Relaxed crystal structures

Te5S (C2), relaxed in r2SCAN+rVV10:
{"group": "C2", "cell": {"a": 7.57, "b": 4.498, "c": 11.375, "beta": 90.59}, "sites": [["S", "2a", 0, 0.204, 0], ["Te", "4c", 0.1326, 0.8725, 0.1512], ["Te", "4c", 0.8654, 0.8796, 0.3236], ["Te", "2b", 0, 0.2742, 0.5]]}

Te7S (P3221), relaxed in r2SCAN+rVV10:
{"group": "P3_221", "cell": {"a": 8.984, "c": 11.51}, "sites": [["S", "3a", 0.5913, 0, "2/3"], ["Te", "3a", 0.1248, 0, "2/3"], ["Te", "3b", 0.1398, 0, "1/6"], ["Te", "3b", 0.6391, 0, "1/6"], ["Te", "6c", 0.5006, 0.1255, 0.8234], ["Te", "6c", 0.5017, 0.133, 0.3352]]}

Te3S (P3121), relaxed in r2SCAN+rVV10:
{"group": "P3_121", "cell": {"a": 4.429, "c": 22.181}, "sites": [["S", "3a", 0.1866, 0, "1/3"], ["Te", "3b", 0.2658, 0, "5/6"], ["Te", "6c", -0.012, 0.2637, 0.4107]]}

AgTe (Pbca), relaxed in r2SCAN+rVV10:
{"group": "Pbca", "cell": {"a": 6.418, "b": 8.134, "c": 8.285}, "sites": [["Ag", "8c", 0.4533, 0.1185, 0.8725], ["Te", "8c", 0.1383, 0.0776, 0.1059]]}

AgTe4 (C2), relaxed in r2SCAN+rVV10:
{"group": "C2", "cell": {"a": 7.649, "b": 4.65, "c": 17.717, "beta": 98.69}, "sites": [["Te", "4c", 0.8849, 0.88, 0.0562], ["Te", "4c", 0.0574, 0.2717, 0.167], ["Te", "4c", 0.2358, 0.8863, 0.2759], ["Te", "4c", 0.0314, 0.9547, 0.3965], ["Ag", "4c", 0.6777, 0.9492, 0.4651]]}

AgTe7 (C2), relaxed in r2SCAN+rVV10:
{"group": "C2", "cell": {"a": 7.693, "b": 4.616, "c": 29.456, "beta": 95.36}, "sites": [["Te", "4c", 0.8778, 0.8774, 0.0335], ["Te", "4c", 0.032, 0.2647, 0.1004], ["Te", "4c", 0.1869, 0.878, 0.1672], ["Te", "4c", 0.9432, 0.8821, 0.2344], ["Te", "4c", 0.1002, 0.2731, 0.3009], ["Te", "4c", 0.2637, 0.8881, 0.3659], ["Te", "4c", 0.044, 0.9559, 0.4381], ["Ag", "4c", 0.6817, 0.9507, 0.4792]]}

Ag2Te17 (C2), relaxed in r2SCAN+rVV10:
{"group": "C2", "cell": {"a": 7.687, "b": 4.59, "c": 35.395, "beta": 94.52}, "sites": [["Te", "2a", 0, 0.265, 0], ["Te", "4c", 0.15, 0.875, 0.0558], ["Te", "4c", 0.902, 0.8754, 0.1115], ["Te", "4c", 0.0524, 0.2654, 0.1674], ["Te", "4c", 0.204, 0.8761, 0.223], ["Te", "4c", 0.9567, 0.8806, 0.2789], ["Te", "4c", 0.1104, 0.2753, 0.3343], ["Te", "4c", 0.2706, 0.8866, 0.3884], ["Te", "4c", 0.046, 0.9535, 0.4483], ["Ag", "4c", 0.6826, 0.9482, 0.4827]]}
